Relaxed structures from a DFT study of Hf(OEt)4 adsorbed on Si(100)-(2×1), with one H on each dimer atom

They can include metastable forms and reference structures, such as a clean host or a free molecule. Learned potentials proposed many of the starting structures, and made any amorphous part.

A slab (C8H68HfO4Si112), relaxed in r2SCAN+rVV10 with the first 64 atoms held:
193
Lattice="15.3747 0 0 0 15.3747 0 0 0 34" pbc="T T F"
H 1.139 0 5.006
H 2.704 0 5.006
H 4.983 0 5.006
H 6.548 0 5.006
H 8.827 0 5.006
H 10.392 0 5.006
H 12.671 0 5.006
H 14.235 0 5.006
H 1.137 3.844 5
H 2.707 3.844 5
H 4.98 3.844 5
H 6.551 3.844 5
H 8.824 3.844 5
H 10.395 3.844 5
H 12.668 3.844 5
H 14.238 3.844 5
H 1.139 7.687 5.006
H 2.704 7.687 5.006
H 4.983 7.687 5.006
H 6.548 7.687 5.006
H 8.827 7.687 5.006
H 10.392 7.687 5.006
H 12.671 7.687 5.006
H 14.235 7.687 5.006
H 1.137 11.531 5
H 2.707 11.531 5
H 4.98 11.531 5
H 6.551 11.531 5
H 8.824 11.531 5
H 10.395 11.531 5
H 12.668 11.531 5
H 14.238 11.531 5
Si 0 0 5.928
Si 3.844 0 5.928
Si 7.687 0 5.928
Si 11.531 0 5.928
Si 0 3.844 5.928
Si 3.844 3.844 5.928
Si 7.687 3.844 5.928
Si 11.531 3.844 5.928
Si 0 7.687 5.928
Si 3.844 7.687 5.928
Si 7.687 7.687 5.928
Si 11.531 7.687 5.928
Si 0 11.531 5.928
Si 3.844 11.531 5.928
Si 7.687 11.531 5.928
Si 11.531 11.531 5.928
Si 0 1.922 7.287
Si 3.844 1.922 7.287
Si 7.687 1.922 7.287
Si 11.531 1.922 7.287
Si 0 5.766 7.287
Si 3.844 5.766 7.287
Si 7.687 5.766 7.287
Si 11.531 5.766 7.287
Si 0 9.609 7.287
Si 3.844 9.609 7.287
Si 7.687 9.609 7.287
Si 11.531 9.609 7.287
Si 0 13.453 7.287
Si 3.844 13.453 7.287
Si 7.687 13.453 7.287
Si 11.531 13.453 7.287
Si 1.921 1.957 8.641
Si 5.768 1.953 8.648
Si 9.607 1.953 8.648
Si 13.454 1.957 8.642
Si 1.922 5.734 8.643
Si 5.767 5.731 8.646
Si 9.608 5.731 8.646
Si 13.453 5.734 8.643
Si 1.921 9.641 8.642
Si 5.767 9.642 8.646
Si 9.608 9.643 8.646
Si 13.454 9.642 8.643
Si 1.921 13.418 8.64
Si 5.767 13.421 8.646
Si 9.608 13.423 8.647
Si 13.453 13.42 8.642
Si 1.92 0 9.906
Si 5.772 -0.001 9.925
Si 9.601 0.001 9.928
Si 13.454 0.002 9.912
Si 1.921 7.688 9.917
Si 5.768 7.686 9.921
Si 9.608 7.686 9.92
Si 13.454 7.689 9.917
Si 1.924 3.846 10.083
Si 5.769 3.842 10.091
Si 9.604 3.842 10.092
Si 13.453 3.845 10.084
Si 1.919 11.53 10.08
Si 5.768 11.532 10.087
Si 9.608 11.533 10.087
Si 13.454 11.531 10.083
Si 3.838 0.003 11.219
Si 11.535 0.005 11.227
Si 0 7.688 11.234
Si 3.843 7.689 11.232
Si 7.688 7.683 11.241
Si 11.532 7.691 11.232
Si 0.002 15.371 11.225
Si 7.685 15.37 11.262
Si 0.002 3.846 11.482
Si 3.844 3.842 11.487
Si 7.685 3.836 11.505
Si 11.531 3.845 11.485
Si -0.001 11.532 11.485
Si 3.839 11.532 11.477
Si 7.689 11.537 11.494
Si 11.534 11.533 11.483
Si 0.008 1.811 12.711
Si 3.846 1.807 12.719
Si 11.533 1.815 12.724
Si 0.001 5.874 12.727
Si 3.842 5.876 12.724
Si 7.687 5.872 12.743
Si 11.534 5.877 12.722
Si 0 9.501 12.726
Si 3.841 9.505 12.722
Si 7.689 9.503 12.726
Si 11.533 9.504 12.726
Si 0.001 13.563 12.725
Si 3.84 13.564 12.703
Si 11.534 13.567 12.714
Si 7.679 1.809 12.762
Si 7.686 13.554 12.763
Si 1.924 1.202 13.938
Si 13.464 1.208 13.929
Si 1.923 6.485 13.946
Si 5.758 6.498 13.945
Si 9.618 6.489 13.947
Si 13.453 6.483 13.946
Si 1.922 8.893 13.945
Si 5.764 8.904 13.941
Si 9.611 8.897 13.947
Si 13.453 8.892 13.946
Si 1.927 14.169 13.936
Si 13.452 14.174 13.94
Si 5.745 1.186 13.965
Si 9.62 1.195 13.951
Si 5.74 14.158 13.952
Si 9.628 14.164 13.958
H 1.919 1.739 15.331
H 9.65 1.728 15.346
H 13.492 1.756 15.316
H 13.449 5.946 15.34
H 1.924 5.95 15.34
H 5.731 5.988 15.347
H 9.645 5.958 15.343
H 1.923 9.428 15.339
H 5.763 9.437 15.337
H 9.611 9.432 15.342
H 13.453 9.426 15.341
H 1.933 13.632 15.33
H 5.649 13.6 15.327
H 9.709 13.622 15.343
H 13.447 13.645 15.337
H 5.691 1.701 15.36
H 8.033 3.858 15.514
H 6.39 3.847 16.161
H 7.754 12.732 16.262
C 7.445 3.735 16.439
H 11.864 0.71 16.746
H 11.215 3.12 16.775
O 7.648 2.449 16.941
O 7.664 14.663 16.932
H 7.661 5.794 17.053
C 7.594 13.282 17.2
H 12.846 2.914 17.434
C 7.837 4.793 17.451
H 6.583 13.034 17.547
C 11.79 2.691 17.599
C 11.561 1.195 17.684
H 8.896 4.705 17.704
Hf 8.304 0.89 17.849
O 10.216 0.902 17.933
H 9.632 13.087 17.879
C 8.623 12.853 18.229
H 7.25 4.674 18.364
H 8.563 11.779 18.415
H 12.172 0.76 18.484
H 11.476 3.173 18.527
H 8.457 13.371 19.178
O 7.669 0.863 19.662
H 8.952 2.934 20.8
C 7.716 1.183 21.025
H 9.854 1.439 21.097
H 6.81 1.742 21.29
C 8.952 1.995 21.36
H 7.705 0.254 21.608
H 8.986 2.231 22.425

A slab (C8H68HfO4Si112), relaxed in r2SCAN+rVV10 with the first 64 atoms held:
193
Lattice="15.3747 0 0 0 15.3747 0 0 0 34" pbc="T T F"
H 1.139 0 5.006
H 2.704 0 5.006
H 4.983 0 5.006
H 6.548 0 5.006
H 8.827 0 5.006
H 10.392 0 5.006
H 12.671 0 5.006
H 14.235 0 5.006
H 1.137 3.844 5
H 2.707 3.844 5
H 4.98 3.844 5
H 6.551 3.844 5
H 8.824 3.844 5
H 10.395 3.844 5
H 12.668 3.844 5
H 14.238 3.844 5
H 1.139 7.687 5.006
H 2.704 7.687 5.006
H 4.983 7.687 5.006
H 6.548 7.687 5.006
H 8.827 7.687 5.006
H 10.392 7.687 5.006
H 12.671 7.687 5.006
H 14.235 7.687 5.006
H 1.137 11.531 5
H 2.707 11.531 5
H 4.98 11.531 5
H 6.551 11.531 5
H 8.824 11.531 5
H 10.395 11.531 5
H 12.668 11.531 5
H 14.238 11.531 5
Si 0 0 5.928
Si 3.844 0 5.928
Si 7.687 0 5.928
Si 11.531 0 5.928
Si 0 3.844 5.928
Si 3.844 3.844 5.928
Si 7.687 3.844 5.928
Si 11.531 3.844 5.928
Si 0 7.687 5.928
Si 3.844 7.687 5.928
Si 7.687 7.687 5.928
Si 11.531 7.687 5.928
Si 0 11.531 5.928
Si 3.844 11.531 5.928
Si 7.687 11.531 5.928
Si 11.531 11.531 5.928
Si 0 1.922 7.287
Si 3.844 1.922 7.287
Si 7.687 1.922 7.287
Si 11.531 1.922 7.287
Si 0 5.766 7.287
Si 3.844 5.766 7.287
Si 7.687 5.766 7.287
Si 11.531 5.766 7.287
Si 0 9.609 7.287
Si 3.844 9.609 7.287
Si 7.687 9.609 7.287
Si 11.531 9.609 7.287
Si 0 13.453 7.287
Si 3.844 13.453 7.287
Si 7.687 13.453 7.287
Si 11.531 13.453 7.287
Si 1.921 1.954 8.641
Si 5.767 1.953 8.642
Si 9.61 1.952 8.643
Si 13.452 1.952 8.644
Si 1.921 5.735 8.643
Si 5.766 5.735 8.643
Si 9.61 5.734 8.643
Si 13.452 5.734 8.643
Si 1.922 9.644 8.646
Si 5.765 9.644 8.646
Si 9.609 9.645 8.645
Si 13.453 9.644 8.645
Si 1.922 13.418 8.646
Si 5.766 13.418 8.646
Si 9.609 13.418 8.646
Si 13.453 13.418 8.646
Si 1.919 0 9.916
Si 5.767 0 9.917
Si 1.922 7.689 9.919
Si 5.765 7.689 9.919
Si 9.611 7.69 9.917
Si 13.452 7.689 9.918
Si 9.608 15.373 9.92
Si 13.453 15.373 9.92
Si 1.918 3.844 10.078
Si 5.768 3.844 10.078
Si 9.613 3.843 10.079
Si 13.449 3.843 10.08
Si 1.924 11.53 10.092
Si 5.763 11.53 10.092
Si 9.606 11.532 10.093
Si 13.456 11.531 10.093
Si 3.843 0.002 11.226
Si 11.53 -0.001 11.236
Si 3.843 7.689 11.236
Si 7.689 7.691 11.232
Si 11.531 7.688 11.235
Si 15.373 7.691 11.234
Si 0 15.372 11.237
Si 7.687 15.371 11.238
Si 3.843 3.844 11.47
Si 7.693 3.841 11.475
Si 11.531 3.843 11.486
Si 15.37 3.842 11.477
Si 0.004 11.532 11.499
Si 3.844 11.53 11.499
Si 7.683 11.533 11.499
Si 11.531 11.532 11.491
Si 3.843 1.822 12.709
Si 7.69 1.817 12.721
Si 11.531 1.813 12.728
Si 15.372 1.817 12.722
Si 3.843 5.864 12.716
Si 7.695 5.869 12.711
Si 11.531 5.874 12.727
Si 15.369 5.87 12.714
Si 0.005 9.497 12.738
Si 3.843 9.494 12.741
Si 7.683 9.497 12.737
Si 11.531 9.5 12.732
Si 0.008 13.565 12.742
Si 3.843 13.571 12.724
Si 7.678 13.565 12.743
Si 11.53 13.563 12.732
Si 1.925 1.222 13.934
Si 5.762 1.225 13.931
Si 9.607 1.207 13.947
Si 13.454 1.207 13.947
Si 1.917 6.459 13.932
Si 5.772 6.458 13.927
Si 9.607 6.479 13.944
Si 13.455 6.48 13.945
Si 9.608 8.888 13.95
Si 1.934 14.194 13.95
Si 5.752 14.198 13.948
Si 13.454 14.173 13.95
Si 1.923 8.864 13.954
Si 5.764 8.863 13.952
Si 13.454 8.889 13.951
Si 9.607 14.172 13.952
H 9.607 1.745 15.34
H 13.455 1.744 15.34
H 1.928 1.763 15.326
H 5.759 1.766 15.323
H 1.903 5.907 15.319
H 5.789 5.902 15.312
H 9.601 5.941 15.338
H 13.458 5.941 15.338
H 9.61 9.419 15.346
H 13.451 9.422 15.347
H 9.613 13.64 15.349
H 13.447 13.642 15.346
H 1.932 9.36 15.358
H 5.754 9.359 15.358
H 1.974 13.695 15.351
H 5.711 13.707 15.351
H 7.11 11.421 15.641
H 0.57 11.812 15.653
H 3.913 7.386 16.247
C 0.842 11.575 16.693
C 6.816 11.644 16.679
O 2.242 11.567 16.804
O 5.419 11.588 16.78
H 0.446 10.571 16.9
H 7.151 12.667 16.888
C 3.856 7.583 17.327
H 7.192 9.645 17.397
H 0.573 13.593 17.401
O 3.83 8.965 17.537
H 8.577 10.739 17.546
H 5.973 7.342 17.646
C 7.49 10.671 17.627
Hf 3.841 10.87 17.646
C 0.221 12.586 17.634
H 14.507 12.571 17.55
H 2.913 7.148 17.68
H 5.031 5.862 17.878
C 5.033 6.942 18.032
H 7.207 10.89 18.659
H 0.494 12.36 18.667
H 4.987 7.141 19.104
O 3.849 11.336 19.506
H 3.627 9.086 20.945
H 5.332 9.547 20.854
C 3.965 11.214 20.896
C 4.367 9.807 21.295
H 4.708 11.937 21.255
H 3.006 11.479 21.358
H 4.45 9.722 22.381

A slab (C8H68HfO4Si112), relaxed in r2SCAN+rVV10 with the first 64 atoms held:
193
Lattice="15.3747 0 0 0 15.3747 0 0 0 34" pbc="T T F"
H 1.139 0 5.006
H 2.704 0 5.006
H 4.983 0 5.006
H 6.548 0 5.006
H 8.827 0 5.006
H 10.392 0 5.006
H 12.671 0 5.006
H 14.235 0 5.006
H 1.137 3.844 5
H 2.707 3.844 5
H 4.98 3.844 5
H 6.551 3.844 5
H 8.824 3.844 5
H 10.395 3.844 5
H 12.668 3.844 5
H 14.238 3.844 5
H 1.139 7.687 5.006
H 2.704 7.687 5.006
H 4.983 7.687 5.006
H 6.548 7.687 5.006
H 8.827 7.687 5.006
H 10.392 7.687 5.006
H 12.671 7.687 5.006
H 14.235 7.687 5.006
H 1.137 11.531 5
H 2.707 11.531 5
H 4.98 11.531 5
H 6.551 11.531 5
H 8.824 11.531 5
H 10.395 11.531 5
H 12.668 11.531 5
H 14.238 11.531 5
Si 0 0 5.928
Si 3.844 0 5.928
Si 7.687 0 5.928
Si 11.531 0 5.928
Si 0 3.844 5.928
Si 3.844 3.844 5.928
Si 7.687 3.844 5.928
Si 11.531 3.844 5.928
Si 0 7.687 5.928
Si 3.844 7.687 5.928
Si 7.687 7.687 5.928
Si 11.531 7.687 5.928
Si 0 11.531 5.928
Si 3.844 11.531 5.928
Si 7.687 11.531 5.928
Si 11.531 11.531 5.928
Si 0 1.922 7.287
Si 3.844 1.922 7.287
Si 7.687 1.922 7.287
Si 11.531 1.922 7.287
Si 0 5.766 7.287
Si 3.844 5.766 7.287
Si 7.687 5.766 7.287
Si 11.531 5.766 7.287
Si 0 9.609 7.287
Si 3.844 9.609 7.287
Si 7.687 9.609 7.287
Si 11.531 9.609 7.287
Si 0 13.453 7.287
Si 3.844 13.453 7.287
Si 7.687 13.453 7.287
Si 11.531 13.453 7.287
Si 1.922 1.954 8.644
Si 5.766 1.954 8.644
Si 9.61 1.955 8.644
Si 13.452 1.955 8.644
Si 1.922 5.734 8.644
Si 5.766 5.734 8.645
Si 9.609 5.732 8.644
Si 13.452 5.733 8.643
Si 1.922 9.643 8.645
Si 5.765 9.643 8.646
Si 9.609 9.643 8.644
Si 13.453 9.644 8.645
Si 1.922 13.419 8.644
Si 5.766 13.419 8.645
Si 9.609 13.421 8.644
Si 13.453 13.421 8.645
Si 1.921 -0.001 9.918
Si 5.766 -0.001 9.918
Si 9.609 0.002 9.918
Si 13.452 0.001 9.919
Si 1.924 7.689 9.92
Si 5.764 7.689 9.92
Si 9.61 7.687 9.916
Si 13.452 7.688 9.917
Si 1.921 3.845 10.084
Si 5.767 3.844 10.084
Si 9.609 3.844 10.086
Si 13.451 3.844 10.084
Si 1.923 11.532 10.089
Si 5.764 11.532 10.089
Si 9.61 11.532 10.086
Si 13.454 11.533 10.088
Si -0.001 0.001 11.234
Si 7.688 0.004 11.234
Si 11.53 0.001 11.235
Si -0.001 7.687 11.232
Si 3.844 7.691 11.24
Si 7.689 7.686 11.231
Si 11.531 7.688 11.234
Si 3.843 15.369 11.231
Si 3.845 3.844 11.481
Si 7.688 3.841 11.488
Si 11.53 3.843 11.487
Si 15.373 3.843 11.484
Si 0.001 11.536 11.491
Si 3.843 11.534 11.495
Si 7.688 11.535 11.487
Si 11.532 11.533 11.489
Si 0.001 1.815 12.726
Si 3.846 1.812 12.713
Si 7.681 1.813 12.732
Si 11.53 1.813 12.729
Si 3.845 5.872 12.726
Si 7.689 5.874 12.725
Si 11.531 5.875 12.727
Si 15.373 5.873 12.724
Si 3.844 9.503 12.739
Si 7.691 9.501 12.721
Si 11.532 9.501 12.728
Si 15.373 9.5 12.724
Si 0.003 13.568 12.732
Si 3.844 13.564 12.737
Si 7.684 13.567 12.725
Si 11.532 13.564 12.731
Si 1.929 1.217 13.941
Si 9.607 1.205 13.95
Si 13.453 1.209 13.948
Si 1.921 6.475 13.943
Si 5.767 6.48 13.946
Si 9.609 6.484 13.946
Si 13.453 6.483 13.946
Si 1.916 8.882 13.944
Si 5.774 8.888 13.944
Si 9.609 8.892 13.945
Si 13.454 8.891 13.946
Si 9.606 14.171 13.947
Si 5.755 1.213 13.952
Si 1.923 14.183 13.954
Si 5.767 14.174 13.952
Si 13.454 14.175 13.952
H 9.612 1.738 15.346
H 1.941 1.78 15.32
H 5.734 1.776 15.33
H 13.449 1.75 15.339
H 1.919 5.943 15.338
H 5.768 5.947 15.341
H 9.609 5.949 15.341
H 13.454 5.947 15.34
H 1.892 9.4 15.344
H 5.8 9.419 15.339
H 9.606 9.428 15.339
H 13.456 9.426 15.341
H 5.782 13.615 15.334
H 9.604 13.634 15.341
H 13.452 13.641 15.347
H 1.911 13.659 15.348
H 4.23 11.544 15.628
H 7.391 0.051 16.241
H 2.589 11.536 16.281
H 0.322 0.042 16.461
C 3.648 11.614 16.559
H 3.834 9.518 17.034
O 3.877 12.86 17.148
C 7.159 0.126 17.316
C 0.262 0.174 17.544
C 4.027 10.487 17.498
O 5.782 15.365 17.5
H 7.467 1.13 17.633
H 1.461 1.962 17.57
H 7.658 13.445 17.722
O 2.659 0.325 17.78
H 14.7 0.684 17.776
H 5.087 10.542 17.753
H 9.01 14.57 17.928
C 1.447 0.975 18.048
H 0.243 14.558 18.005
C 7.935 14.442 18.074
Hf 4.148 14.513 18.081
H 3.445 10.551 18.42
H 1.354 1.141 19.129
H 7.72 14.505 19.143
O 4.278 14.138 19.95
H 4.975 11.639 20.62
H 3.248 11.86 20.926
C 4.434 13.629 21.244
C 4.248 12.125 21.271
H 5.432 13.895 21.613
H 3.704 14.113 21.905
H 4.378 11.74 22.285

A slab (C8H68HfO4Si112), relaxed in r2SCAN+rVV10 with the first 64 atoms held:
193
Lattice="15.3747 0 0 0 15.3747 0 0 0 34" pbc="T T F"
H 1.139 0 5.006
H 2.704 0 5.006
H 4.983 0 5.006
H 6.548 0 5.006
H 8.827 0 5.006
H 10.392 0 5.006
H 12.671 0 5.006
H 14.235 0 5.006
H 1.137 3.844 5
H 2.707 3.844 5
H 4.98 3.844 5
H 6.551 3.844 5
H 8.824 3.844 5
H 10.395 3.844 5
H 12.668 3.844 5
H 14.238 3.844 5
H 1.139 7.687 5.006
H 2.704 7.687 5.006
H 4.983 7.687 5.006
H 6.548 7.687 5.006
H 8.827 7.687 5.006
H 10.392 7.687 5.006
H 12.671 7.687 5.006
H 14.235 7.687 5.006
H 1.137 11.531 5
H 2.707 11.531 5
H 4.98 11.531 5
H 6.551 11.531 5
H 8.824 11.531 5
H 10.395 11.531 5
H 12.668 11.531 5
H 14.238 11.531 5
Si 0 0 5.928
Si 3.844 0 5.928
Si 7.687 0 5.928
Si 11.531 0 5.928
Si 0 3.844 5.928
Si 3.844 3.844 5.928
Si 7.687 3.844 5.928
Si 11.531 3.844 5.928
Si 0 7.687 5.928
Si 3.844 7.687 5.928
Si 7.687 7.687 5.928
Si 11.531 7.687 5.928
Si 0 11.531 5.928
Si 3.844 11.531 5.928
Si 7.687 11.531 5.928
Si 11.531 11.531 5.928
Si 0 1.922 7.287
Si 3.844 1.922 7.287
Si 7.687 1.922 7.287
Si 11.531 1.922 7.287
Si 0 5.766 7.287
Si 3.844 5.766 7.287
Si 7.687 5.766 7.287
Si 11.531 5.766 7.287
Si 0 9.609 7.287
Si 3.844 9.609 7.287
Si 7.687 9.609 7.287
Si 11.531 9.609 7.287
Si 0 13.453 7.287
Si 3.844 13.453 7.287
Si 7.687 13.453 7.287
Si 11.531 13.453 7.287
Si 1.921 1.955 8.645
Si 5.766 1.955 8.643
Si 9.609 1.955 8.644
Si 13.453 1.955 8.646
Si 1.921 5.734 8.645
Si 5.766 5.732 8.642
Si 9.609 5.732 8.643
Si 13.454 5.734 8.646
Si 1.921 9.642 8.645
Si 5.766 9.644 8.642
Si 9.609 9.642 8.643
Si 13.453 9.641 8.646
Si 1.921 13.42 8.645
Si 5.766 13.421 8.643
Si 9.609 13.42 8.644
Si 13.454 13.42 8.646
Si 1.92 0 9.92
Si 5.767 0 9.916
Si 9.61 0 9.917
Si 13.456 0 9.921
Si 1.919 7.688 9.92
Si 5.766 7.688 9.91
Si 9.609 7.687 9.916
Si 13.454 7.687 9.923
Si 1.921 3.844 10.086
Si 5.766 3.843 10.083
Si 9.61 3.844 10.085
Si 13.454 3.845 10.089
Si 1.92 11.531 10.088
Si 5.766 11.532 10.083
Si 9.61 11.531 10.085
Si 13.454 11.53 10.089
Si 0.001 0 11.243
Si 3.846 0 11.23
Si 7.688 0.001 11.233
Si 11.531 0 11.233
Si 0 7.689 11.244
Si 3.847 7.688 11.225
Si 7.685 7.688 11.227
Si 11.528 7.686 11.234
Si 0.001 3.846 11.493
Si 3.845 3.845 11.483
Si 7.687 3.844 11.485
Si 11.53 3.846 11.489
Si 0 11.528 11.495
Si 3.845 11.53 11.483
Si 7.687 11.532 11.484
Si 11.531 11.529 11.488
Si 0.001 1.816 12.737
Si 3.847 1.814 12.721
Si 7.688 1.814 12.727
Si 11.531 1.813 12.725
Si 0.002 5.874 12.738
Si 3.843 5.877 12.718
Si 7.683 5.877 12.721
Si 11.529 5.876 12.731
Si 0 9.501 12.744
Si 3.843 9.498 12.717
Si 7.683 9.501 12.72
Si 11.531 9.497 12.727
Si 0.001 13.559 12.738
Si 3.847 13.561 12.722
Si 7.688 13.562 12.726
Si 11.531 13.561 12.726
Si 1.93 1.204 13.945
Si 5.766 1.205 13.944
Si 9.61 1.204 13.946
Si 13.45 1.205 13.949
Si 1.93 6.485 13.948
Si 5.762 6.484 13.941
Si 9.6 6.486 13.943
Si 1.931 8.891 13.949
Si 5.762 8.892 13.941
Si 9.603 8.896 13.94
Si 1.93 14.171 13.945
Si 5.766 14.171 13.944
Si 9.61 14.171 13.946
Si 13.449 14.172 13.95
Si 13.451 6.481 13.952
Si 13.448 8.888 13.956
H 1.951 1.732 15.341
H 5.763 1.74 15.339
H 9.61 1.74 15.34
H 13.437 1.733 15.345
H 5.763 5.948 15.335
H 9.58 5.946 15.335
H 13.442 5.947 15.343
H 1.961 5.953 15.338
H 1.969 9.422 15.338
H 5.762 9.428 15.335
H 9.594 9.442 15.329
H 1.951 13.643 15.341
H 5.764 13.636 15.339
H 9.61 13.636 15.34
H 13.436 13.645 15.346
H 13.423 9.412 15.351
H 15.317 11.244 15.63
H 15.322 4.136 15.669
H 11.532 7.775 16.144
C 15.256 3.852 16.723
C 15.228 11.51 16.687
H 0.212 2.816 16.819
H 0.183 12.544 16.809
H 14.209 3.912 17.025
H 14.173 11.448 16.964
H 1.781 4.724 17.241
H 11.338 6.389 17.218
C 11.595 7.455 17.195
H 1.739 10.63 17.236
O 0.246 9.252 17.442
O 0.291 6.094 17.511
C 0.687 10.58 17.546
C 0.737 4.766 17.578
O 12.905 7.626 17.645
H 9.596 8.105 17.669
C 10.616 8.253 18.032
H 10.85 9.318 17.981
Hf 14.756 7.673 18.145
H 0.721 4.426 18.622
H 0.646 10.901 18.595
H 10.662 7.937 19.075
O 14.855 7.719 20.054
H 12.568 6.895 21.192
H 12.614 8.663 21.191
C 14.542 7.729 21.419
C 13.044 7.768 21.643
H 14.973 6.836 21.887
H 15.018 8.6 21.885
H 12.814 7.775 22.71

A slab (C8H68HfO4Si112), relaxed in r2SCAN+rVV10 with the first 64 atoms held:
193
Lattice="15.3747 0 0 0 15.3747 0 0 0 34" pbc="T T F"
H 1.139 0 5.006
H 2.704 0 5.006
H 4.983 0 5.006
H 6.548 0 5.006
H 8.827 0 5.006
H 10.392 0 5.006
H 12.671 0 5.006
H 14.235 0 5.006
H 1.137 3.844 5
H 2.707 3.844 5
H 4.98 3.844 5
H 6.551 3.844 5
H 8.824 3.844 5
H 10.395 3.844 5
H 12.668 3.844 5
H 14.238 3.844 5
H 1.139 7.687 5.006
H 2.704 7.687 5.006
H 4.983 7.687 5.006
H 6.548 7.687 5.006
H 8.827 7.687 5.006
H 10.392 7.687 5.006
H 12.671 7.687 5.006
H 14.235 7.687 5.006
H 1.137 11.531 5
H 2.707 11.531 5
H 4.98 11.531 5
H 6.551 11.531 5
H 8.824 11.531 5
H 10.395 11.531 5
H 12.668 11.531 5
H 14.238 11.531 5
Si 0 0 5.928
Si 3.844 0 5.928
Si 7.687 0 5.928
Si 11.531 0 5.928
Si 0 3.844 5.928
Si 3.844 3.844 5.928
Si 7.687 3.844 5.928
Si 11.531 3.844 5.928
Si 0 7.687 5.928
Si 3.844 7.687 5.928
Si 7.687 7.687 5.928
Si 11.531 7.687 5.928
Si 0 11.531 5.928
Si 3.844 11.531 5.928
Si 7.687 11.531 5.928
Si 11.531 11.531 5.928
Si 0 1.922 7.287
Si 3.844 1.922 7.287
Si 7.687 1.922 7.287
Si 11.531 1.922 7.287
Si 0 5.766 7.287
Si 3.844 5.766 7.287
Si 7.687 5.766 7.287
Si 11.531 5.766 7.287
Si 0 9.609 7.287
Si 3.844 9.609 7.287
Si 7.687 9.609 7.287
Si 11.531 9.609 7.287
Si 0 13.453 7.287
Si 3.844 13.453 7.287
Si 7.687 13.453 7.287
Si 11.531 13.453 7.287
Si 5.766 1.957 8.647
Si 13.453 1.957 8.643
Si 1.919 5.734 8.637
Si 5.766 5.729 8.645
Si 9.613 5.736 8.637
Si 13.453 5.733 8.644
Si 1.918 9.634 8.636
Si 5.766 9.639 8.646
Si 9.612 9.636 8.636
Si 13.453 9.645 8.645
Si 1.924 13.43 8.649
Si 5.766 13.418 8.645
Si 13.453 13.422 8.645
Si 1.925 1.946 8.651
Si 9.606 1.948 8.651
Si 9.606 13.434 8.651
Si 13.451 0.003 9.918
Si 1.922 7.684 9.916
Si 5.767 7.683 9.92
Si 9.611 7.686 9.916
Si 13.455 7.689 9.916
Si 5.766 15.372 9.919
Si 1.946 -0.001 9.952
Si 9.579 0.004 9.956
Si 1.915 3.849 10.071
Si 5.767 3.845 10.091
Si 13.453 3.844 10.087
Si 9.618 3.852 10.07
Si 1.905 11.522 10.062
Si 5.765 11.53 10.085
Si 9.624 11.525 10.063
Si 13.453 11.534 10.088
Si 0.001 0.005 11.237
Si 11.526 0.007 11.236
Si 0.001 7.688 11.233
Si 3.843 7.679 11.233
Si 7.691 7.681 11.236
Si 11.533 7.69 11.23
Si 3.885 0.007 11.28
Si 7.641 0.022 11.29
Si 0.001 3.843 11.484
Si 3.824 3.837 11.468
Si 7.711 3.845 11.469
Si 11.53 3.843 11.484
Si 0.001 11.533 11.488
Si 3.815 11.515 11.456
Si 7.714 11.522 11.457
Si 11.53 11.536 11.486
Si 0.001 1.816 12.733
Si 3.869 1.837 12.738
Si 11.522 1.816 12.733
Si 0.002 5.874 12.726
Si 3.842 5.86 12.72
Si 7.694 5.864 12.726
Si 11.534 5.876 12.72
Si 0.002 9.501 12.727
Si 3.841 9.497 12.719
Si 7.692 9.502 12.718
Si 11.533 9.504 12.724
Si 3.806 13.531 12.719
Si 7.723 13.54 12.721
Si 11.527 13.569 12.726
Si 15.373 13.567 12.729
Si 7.654 1.856 12.755
Si 1.934 1.221 13.943
Si 13.449 1.209 13.946
Si 1.926 6.479 13.944
Si 5.765 6.472 13.933
Si 9.616 6.487 13.941
Si 13.454 6.484 13.943
Si 1.924 8.887 13.944
Si 5.767 8.879 13.929
Si 9.611 8.894 13.941
Si 13.454 8.892 13.944
Si 13.449 14.176 13.946
Si 9.594 1.219 13.952
Si 5.765 13.202 13.961
Si 1.909 14.184 13.963
Si 9.619 14.178 13.971
Si 5.75 1.815 14.143
H 5.782 11.725 14.187
H 5.714 3.258 14.586
H 1.926 1.742 15.344
H 9.622 1.748 15.349
H 13.449 1.739 15.343
H 1.924 5.946 15.34
H 5.757 5.965 15.337
H 9.639 5.962 15.339
H 13.45 5.951 15.338
H 1.929 9.426 15.339
H 5.765 9.398 15.331
H 9.608 9.431 15.336
H 13.453 9.427 15.339
H 9.635 13.607 15.348
H 13.448 13.639 15.341
H 1.897 13.645 15.355
O 5.758 13.792 15.561
H 7.829 3.934 15.852
H 4.065 11.649 15.874
H 6.522 12.013 16.325
Hf 6.066 0.469 16.571
C 5.77 12.755 16.607
C 4.403 12.151 16.784
C 7.754 4.123 16.926
H 5.601 4.101 16.952
O 7.812 15.117 17.004
H 7.833 5.2 17.089
H 3.685 12.924 17.053
H 9.838 15.159 17.211
O 6.318 2.22 17.265
H 8.594 3.633 17.421
C 6.436 3.603 17.46
H 6.111 13.245 17.518
H 4.438 11.404 17.581
O 4.501 15.337 17.59
C 8.94 15.347 17.811
H 8.966 1.027 18.118
H 6.344 3.814 18.532
H 2.676 15.345 18.493
C 3.709 0.268 18.71
H 8.917 13.394 18.721
H 3.71 1.353 18.877
C 8.929 14.442 19.027
H 8.044 14.633 19.639
H 9.815 14.612 19.643
H 4.211 13.841 19.782
C 4.213 14.921 19.944
H 5.234 15.233 20.177
H 3.582 15.141 20.808

The free adsorbate (C8H20HfO4), relaxed in r2SCAN+rVV10:
33
C8H20HfO4
Hf -0.448 -0.393 -0.307
C -1.581 3.193 -0.8
C -1.281 2.282 -1.974
O -0.886 1.009 -1.547
H -0.694 3.314 -0.175
H -1.897 4.18 -1.145
H -2.377 2.77 -0.184
H -2.168 2.185 -2.613
H -0.483 2.712 -2.592
C 2.867 1.27 -1
C 2.79 -0.073 -0.301
O 1.464 -0.501 -0.161
H 2.333 2.03 -0.425
H 2.413 1.211 -1.991
H 3.905 1.59 -1.112
H 3.248 -0.01 0.693
H 3.349 -0.827 -0.868
C 0.313 0.739 3.223
C -1.106 0.464 2.766
O -1.143 0.062 1.426
H 0.929 -0.155 3.113
H 0.759 1.535 2.623
H 0.331 1.046 4.271
H -1.723 1.364 2.883
H -1.558 -0.32 3.386
C -0.381 -4.325 -0.639
C -1.468 -3.41 -1.169
O -1.178 -2.069 -0.907
H 0.579 -4.079 -1.096
H -0.284 -4.214 0.443
H -0.612 -5.369 -0.859
H -1.58 -3.547 -2.252
H -2.432 -3.665 -0.71
